Relaxed crystal structures

Nb10C7 (C2/m), relaxed in LDA:
{"group": "C2/m", "cell": {"a": 5.399, "b": 15.465, "c": 5.411, "beta": 109.6}, "sites": [["Nb", "4i", 0.2372, 0, 0.7633], ["Nb", "8j", 0.2438, 0.3038, 0.2674], ["Nb", "8j", 0.2493, 0.1021, 0.2418], ["C", "2a", 0, 0, 0], ["C", "4g", 0, 0.3993, 0], ["C", "4h", 0, 0.1011, 0.5], ["C", "4h", 0, 0.3003, 0.5]]}
